Relaxed structures from a DFT study of Al on In's site next to Si on In's site in In2O3 (Ia-3); on the In site with 6 O at 2.18 Å and the In site with 6 O at 2.13 to 2.23 Å

They can include metastable forms, forms that only their symmetry keeps from distorting, and reference structures, such as a clean host or a free molecule. Many lattices were held, and may come from another functional. Learned potentials proposed many of the starting structures, and made any amorphous part.

A supercell with the defect (1 Al, 62 In, 96 O and 1 Si atoms, charge +1), relaxed in r2SCAN:
160
Lattice="0 -10.157 -10.157 0 -10.157 10.157 -10.157 0 10.157" pbc="T T T"
In -2.194 -10.184 -7.597
O -0.987 -11.587 -6.411
O -1.436 -8.816 -6.065
In -2.55 -12.374 -5.065
In -0.01 -10.16 -5.059
O -1.426 -13.9 -4.093
O -3.713 -8.809 -4.118
O -0.946 -6.479 -3.754
O -4.143 -11.574 -3.728
O -1.364 -11.133 -3.648
In -0.003 -12.713 -2.876
In -2.184 -5.059 -2.554
In -2.187 -15.278 -2.521
In -2.909 -10.161 -2.539
In -5.096 -12.711 -2.196
In -0.003 -7.613 -2.198
O -6.61 -11.024 -1.581
O -3.732 -14.274 -1.423
O -1.364 -9.196 -1.436
O -4.148 -8.751 -1.35
O -0.958 -13.856 -1.328
O -0.984 -3.681 -1.338
O -1.368 -16.678 -0.979
O -3.749 -11.508 -0.96
O -1.427 -6.429 -0.981
In -5.078 -15.225 0.007
In -2.539 -13.048 -0.005
In -7.759 -12.271 -0.033
In -0.007 -10.161 -0.011
In -5.123 -10.147 0.002
In -2.551 -7.961 -0.009
In -0.007 -5.075 0.001
In -2.542 -2.898 -0.004
Al -0.202 -0.223 0.124
O -1.438 -1.322 0.935
O -3.618 -16.588 0.963
O -1.441 -11.504 0.966
O -6.547 -8.829 0.957
O -3.652 -6.421 0.971
O -0.81 -19.081 1.282
O -4.113 -13.797 1.334
O -6.147 -11.575 1.282
O -0.978 -8.733 1.318
O -4.111 -3.654 1.341
O -1.326 -14.275 1.422
O -8.976 -10.97 1.383
O -3.766 -9.193 1.41
O -6.418 -6.067 1.404
O -1.343 -4.095 1.435
In -5.086 -7.616 2.201
In -0.007 -2.532 2.209
In -2.871 -15.237 2.535
In -7.342 -10.15 2.531
In -2.202 -10.15 2.526
In -2.881 -5.082 2.543
In -5.096 -12.681 2.855
In -10.141 -7.656 2.855
In -0.013 -7.603 2.855
In -5.089 -2.556 2.886
O -1.316 -16.213 3.634
O -6.41 -14.256 3.646
O -3.733 -11.135 3.636
O -4.103 -16.663 3.735
O -8.82 -9.179 3.701
O -6.059 -8.736 3.73
O -4.108 -6.511 3.743
O -1.337 -6.039 3.655
O -6.421 -4.102 3.67
O -3.764 -0.986 3.663
O -9.189 -13.791 3.753
O -0.917 -11.549 3.759
O -3.639 -13.891 4.095
O -6.508 -11.487 4.083
O -1.456 -8.801 4.066
O -8.733 -6.393 4.107
O -3.658 -3.747 4.115
In -2.528 -17.424 5.07
In -5.067 -15.228 5.066
In -7.616 -13.036 5.077
In -2.512 -12.352 5.067
In -5.06 -10.152 5.076
In 0 -10.073 5.084
In -7.616 -7.947 5.092
In -2.534 -7.273 5.087
In -5.083 -5.098 5.078
In 0 -5.093 5.09
In -7.591 -2.837 5.14
O -6.481 -16.62 6.038
O -1.389 -13.845 6.072
O -8.737 -11.506 6.055
O -3.616 -8.833 6.076
O -6.525 -6.407 6.073
O -6.047 -13.822 6.411
O -4.061 -11.579 6.42
O -9.188 -8.737 6.433
O -0.991 -6.504 6.447
O -6.034 -3.664 6.423
O -3.718 -16.199 6.49
O -8.813 -14.289 6.518
O -1.268 -11.094 6.489
O -6.398 -9.183 6.512
O -3.753 -6.056 6.513
O -8.815 -3.922 6.547
O -6.535 -19.437 6.599
In -5.068 -17.753 7.272
In -5.057 -7.624 7.299
Si -7.626 -20.247 7.593
In -7.277 -15.257 7.613
In -7.952 -10.158 7.621
In -7.281 -5.046 7.628
In -2.809 -10.164 7.653
In -10.108 -17.906 7.927
In -5.072 -12.694 7.945
O -8.305 -19.156 8.649
O -8.804 -16.323 8.726
O -3.747 -14.265 8.723
O -6.405 -11.123 8.74
O -8.815 -6.025 8.711
O -6.021 -16.644 8.802
O -9.19 -11.588 8.811
O -4.009 -8.732 8.83
O -6.04 -6.483 8.823
O -1.143 -9.377 8.91
O -9.507 -1.383 9.132
O -6.516 -13.9 9.175
O -3.64 -11.501 9.184
O -8.732 -8.811 9.192
O -6.529 -3.651 9.194
In -7.584 -17.497 10.078
In -10.143 -15.291 10.159
In -5.079 -15.229 10.159
In -7.618 -12.368 10.154
In -5.049 -10.159 10.158
In -2.447 -8.016 10.207
In -7.612 -7.27 10.151
O -8.729 -13.931 11.137
O -6.469 -8.81 11.124
O -8.744 -3.706 11.144
O -9.158 -16.738 11.462
O -6.042 -11.577 11.511
O -9.185 -6.495 11.471
O -8.817 -11.147 11.558
O -3.698 -9.188 11.603
O -6.41 -6.044 11.581
In -10.149 -12.7 12.355
In -5.062 -7.614 12.354
In -7.942 -15.251 12.696
In -7.282 -10.156 12.669
In -7.957 -5.054 12.682
O -8.823 -9.196 13.75
O -9.153 -13.753 13.934
O -6.055 -8.736 13.925
O -8.728 -6.387 14.215
O -6.562 -11.482 14.295
In -10.152 -15.184 15.237
In -5.097 -10.169 15.231
In -7.647 -7.931 15.191
O -9.286 -8.551 16.359
O -8.44 -11.166 16.727
In -10.138 -12.566 17.577
